Relaxed point defects in TiNbC2 (R-3m)

Each is one defect in a periodic cell, named by the atoms that it adds and removes. Nearby atoms may have rearranged, and its site needn't be the most stable one. Unless it was free, the lattice is the bulk crystal's, which may come from another functional.

Cd in place of one Ti atom (C30CdNb15Ti14), relaxed in r2SCAN:
60
Lattice="4.6795 -6.304 -5.0814 3.1197 -7.2046 5.0814 -7.7992 -0.9006 -5.0814" pbc="T T T"
Nb -1.57 -8.098 -7.625
Nb -3.114 -5.412 -7.623
C -1.559 -9.904 -6.324
C -3.121 -7.205 -6.319
C -0.003 -7.206 -6.319
C -4.68 -4.504 -6.326
Ti -1.554 -11.712 -5.08
Ti 0.009 -9.006 -5.099
Ti -4.676 -6.308 -5.081
Ti -1.562 -6.305 -5.079
Ti 1.557 -6.309 -5.07
Ti -3.119 -3.602 -5.101
C 0.02 -10.818 -3.854
C -4.698 -2.69 -3.871
C 1.646 -13.454 -3.765
C 3.124 -10.81 -3.834
C 4.67 -8.204 -3.762
C -1.552 -8.106 -3.845
C 1.563 -8.106 -3.837
C -3.121 -5.401 -3.849
C -0.007 -5.404 -3.828
C 3.034 -5.358 -3.756
C -1.564 -2.702 -3.847
Nb -1.529 -9.924 -2.582
Nb -4.686 -4.473 -2.584
Nb -3.151 -1.808 -2.583
Nb 3.151 -12.601 -2.498
Nb 1.573 -9.912 -2.546
Nb 4.686 -9.936 -2.498
Nb -3.122 -7.203 -2.541
Nb 0 -7.205 -2.541
Nb 3.122 -7.207 -2.54
Nb -1.573 -4.498 -2.535
Nb 1.529 -4.485 -2.499
C -3.034 -9.051 -1.325
C 0.007 -9.005 -1.253
C -4.67 -6.205 -1.319
C -1.646 -0.956 -1.316
C 1.564 -11.707 -1.235
C 4.698 -11.719 -1.211
C 3.121 -9.008 -1.232
C -1.563 -6.303 -1.244
C 1.552 -6.304 -1.236
C -3.124 -3.599 -1.247
C -0.02 -3.591 -1.228
Ti 3.119 -10.807 0.019
Ti -1.557 -8.1 -0.012
Ti 1.562 -8.104 -0.003
Ti 4.676 -8.101 0
Ti -3.115 -5.398 0.001
Ti -0.009 -5.403 0.018
Ti -1.565 -2.707 -0.001
Ti 1.554 -2.698 -0.001
Cd 0 0 0
C 4.68 -9.906 1.245
C 0.003 -7.203 1.238
C 3.121 -7.204 1.237
C 1.559 -4.505 1.242
Nb 3.114 -8.997 2.542
Nb 1.57 -6.311 2.544

Cd in place of one Nb atom (C30CdNb14Ti15), relaxed in r2SCAN:
60
Lattice="4.6795 -6.304 -5.0814 3.1197 -7.2046 5.0814 -7.7992 -0.9006 -5.0814" pbc="T T T"
Nb -1.558 -8.106 -7.621
Nb -3.121 -5.403 -7.623
C -1.561 -9.906 -6.327
C -3.118 -7.204 -6.314
C 0.007 -7.204 -6.332
C -4.679 -4.504 -6.329
Ti 0.031 -9.024 -5.11
Ti -4.668 -6.31 -5.071
Ti -1.563 -6.302 -5.078
Ti 1.56 -6.304 -5.081
Ti -3.127 -3.574 -5.109
C -1.476 -8.151 -3.9
C -3.116 -5.308 -3.898
C 1.558 -13.509 -3.849
C 0.001 -10.808 -3.836
C 3.126 -10.806 -3.829
C 1.568 -8.105 -3.843
C 4.681 -8.109 -3.828
C -0.002 -5.403 -3.846
C 3.113 -5.404 -3.831
C -4.68 -2.701 -3.834
C -1.563 -2.7 -3.843
Nb 1.553 -9.902 -2.555
Nb -0.026 -7.199 -2.552
Nb -3.107 -1.805 -2.553
Nb 3.121 -12.611 -2.546
Nb -1.579 -9.883 -2.544
Nb 4.686 -9.91 -2.527
Cd -3.12 -7.205 -2.541
Nb 3.118 -7.202 -2.536
Nb -4.66 -4.526 -2.538
Nb -1.569 -4.518 -2.542
Nb 1.547 -4.499 -2.529
C 1.559 -11.704 -1.253
C -0.011 -8.999 -1.255
C 3.114 -9.006 -1.252
C 4.672 -11.707 -1.239
C -3.124 -9.101 -1.184
C -4.764 -6.258 -1.181
C -1.476 -6.253 -1.186
C 1.562 -6.303 -1.248
C -3.108 -3.609 -1.243
C 0.003 -3.604 -1.238
C -1.558 -0.901 -1.235
Ti 3.108 -10.804 0.007
Ti 6.209 -10.789 0.029
Ti -4.676 -8.107 -0.004
Ti -1.572 -8.099 -0.01
Ti 1.529 -8.112 -0.027
Ti 4.673 -8.096 0.008
Ti -3.113 -5.412 -0.008
Ti 0.031 -5.397 0.027
Ti -1.548 -2.704 -0.007
Ti 1.568 -2.73 0.028
C 4.668 -9.899 1.243
C 3.036 -7.255 1.186
C -0.002 -7.205 1.248
C 1.571 -4.51 1.255
Nb 3.129 -8.99 2.542
Nb 1.586 -6.31 2.552

Cd in place of one C atom (C29CdNb15Ti15), relaxed in r2SCAN:
60
Lattice="4.6795 -6.304 -5.0814 3.1197 -7.2046 5.0814 -7.7992 -0.9006 -5.0814" pbc="T T T"
Nb -1.403 -8.187 -7.779
Nb -3.115 -5.23 -7.782
C -1.566 -9.91 -6.326
C 0.002 -7.197 -6.332
C -4.679 -4.502 -6.311
Cd -3.125 -7.202 -6.11
Ti -0.012 -9.001 -5.083
Ti 1.598 -6.294 -5.13
Ti -3.118 -3.614 -5.08
Ti -1.299 -6.163 -4.931
C 1.561 -13.509 -3.857
C 0.002 -10.774 -3.879
C -1.559 -8.103 -3.857
C 1.535 -8.122 -3.878
C -3.112 -5.407 -3.856
C 3.128 -5.409 -3.852
C -4.644 -2.714 -3.878
C 3.113 -10.809 -3.842
C 4.675 -8.097 -3.848
C 0.057 -5.371 -3.799
C -1.557 -2.703 -3.836
Nb 2.971 -7.295 -2.703
Nb -3.119 -7.206 -2.596
Nb 3.108 -12.619 -2.543
Nb -1.557 -9.891 -2.503
Nb 1.575 -9.915 -2.524
Nb 4.67 -9.894 -2.534
Nb -0.019 -7.211 -2.494
Nb -4.663 -4.507 -2.509
Nb -1.566 -4.487 -2.509
Nb 1.577 -4.512 -2.521
Nb -3.096 -1.795 -2.544
C -3.123 -9 -1.255
C -4.675 -6.307 -1.257
C -1.561 -0.901 -1.252
C 1.572 -11.714 -1.242
C 4.686 -11.713 -1.249
C 0 -9.005 -1.239
C 3.115 -9.005 -1.23
C -1.566 -6.305 -1.242
C 1.556 -6.306 -1.225
C -3.118 -3.604 -1.246
C -0.013 -3.595 -1.238
Ti 3.112 -10.803 -0.009
Ti 6.246 -10.841 -0.039
Ti -4.674 -8.1 -0.008
Ti -1.546 -8.085 -0.019
Ti 1.572 -8.093 -0.006
Ti -3.095 -5.408 -0.03
Ti -0.048 -5.406 0.004
Ti -1.559 -2.723 -0.036
Ti 1.527 -2.681 -0.035
Ti 4.687 -8.401 0.148
Ti 2.851 -5.253 0.144
C -0.002 -7.207 1.24
C 3.12 -7.205 1.23
C 4.681 -9.975 1.279
C 1.49 -4.468 1.276
Nb 1.544 -6.318 2.547
Nb 3.091 -9.002 2.559
